Relaxed structures: MgZr3C2

In MgZr3C2, every Mg atom was replaced by Li or Cd. Each began in the structure of MgZr3C2, and the atoms and the lattice relaxed within its symmetry.

MgZr3C2 (P63/mmc), relaxed in PBEsol (VASP):
{"group": "P6_3/mmc", "cell": {"a": 3.318, "c": 21.099}, "sites": [["C", "4f", "1/3", "2/3", 0.5666], ["Mg", "2b", 0, 0, 0.25], ["Zr", "2a", 0, 0, 0], ["Zr", "4f", "1/3", "2/3", 0.1211]]}

MgZr3C2 (P63/mmc), relaxed in SOGGA (VASP):
{"group": "P6_3/mmc", "cell": {"a": 3.31, "c": 21.081}, "sites": [["C", "4f", "1/3", "2/3", 0.5664], ["Mg", "2b", 0, 0, 0.25], ["Zr", "2a", 0, 0, 0], ["Zr", "4f", "1/3", "2/3", 0.121]]}

LiZr3C2 (P63/mmc), relaxed in PBEsol (VASP):
{"group": "P6_3/mmc", "cell": {"a": 3.305, "c": 21.33}, "sites": [["C", "4f", "1/3", "2/3", 0.5661], ["Li", "2b", 0, 0, 0.25], ["Zr", "2a", 0, 0, 0], ["Zr", "4f", "1/3", "2/3", 0.1198]]}

LiZr3C2 (P63/mmc), relaxed in SOGGA (VASP):
{"group": "P6_3/mmc", "cell": {"a": 3.297, "c": 21.288}, "sites": [["C", "4f", "1/3", "2/3", 0.566], ["Li", "2b", 0, 0, 0.25], ["Zr", "2a", 0, 0, 0], ["Zr", "4f", "1/3", "2/3", 0.1199]]}

CdZr3C2 (P63/mmc), relaxed in PBEsol (VASP):
{"group": "P6_3/mmc", "cell": {"a": 3.317, "c": 20.396}, "sites": [["C", "4f", "1/3", "2/3", 0.5689], ["Cd", "2b", 0, 0, 0.25], ["Zr", "2a", 0, 0, 0], ["Zr", "4f", "1/3", "2/3", 0.1257]]}

CdZr3C2 (P63/mmc), relaxed in SOGGA (VASP):
{"group": "P6_3/mmc", "cell": {"a": 3.308, "c": 20.365}, "sites": [["C", "4f", "1/3", "2/3", 0.5687], ["Cd", "2b", 0, 0, 0.25], ["Zr", "2a", 0, 0, 0], ["Zr", "4f", "1/3", "2/3", 0.1257]]}

LiZr3C2 (P63/mmc), held on the lattice of MgZr3C2, relaxed in r2SCAN (VASP):
{"group": "P6_3/mmc", "cell": {"a": 3.344, "c": 21.299}, "sites": [["C", "4f", "1/3", "2/3", 0.5666], ["Li", "2b", 0, 0, 0.25], ["Zr", "2a", 0, 0, 0], ["Zr", "4f", "1/3", "2/3", 0.1205]]}

LiZr3C2 (P63/mmc), held on the lattice of MgZr3C2, relaxed in PBEsol (VASP):
{"group": "P6_3/mmc", "cell": {"a": 3.318, "c": 21.099}, "sites": [["C", "4f", "1/3", "2/3", 0.5666], ["Li", "2b", 0, 0, 0.25], ["Zr", "2a", 0, 0, 0], ["Zr", "4f", "1/3", "2/3", 0.1206]]}

LiZr3C2 (P63/mmc), held on the lattice of MgZr3C2, relaxed in SOGGA (VASP):
{"group": "P6_3/mmc", "cell": {"a": 3.31, "c": 21.081}, "sites": [["C", "4f", "1/3", "2/3", 0.5664], ["Li", "2b", 0, 0, 0.25], ["Zr", "2a", 0, 0, 0], ["Zr", "4f", "1/3", "2/3", 0.1205]]}
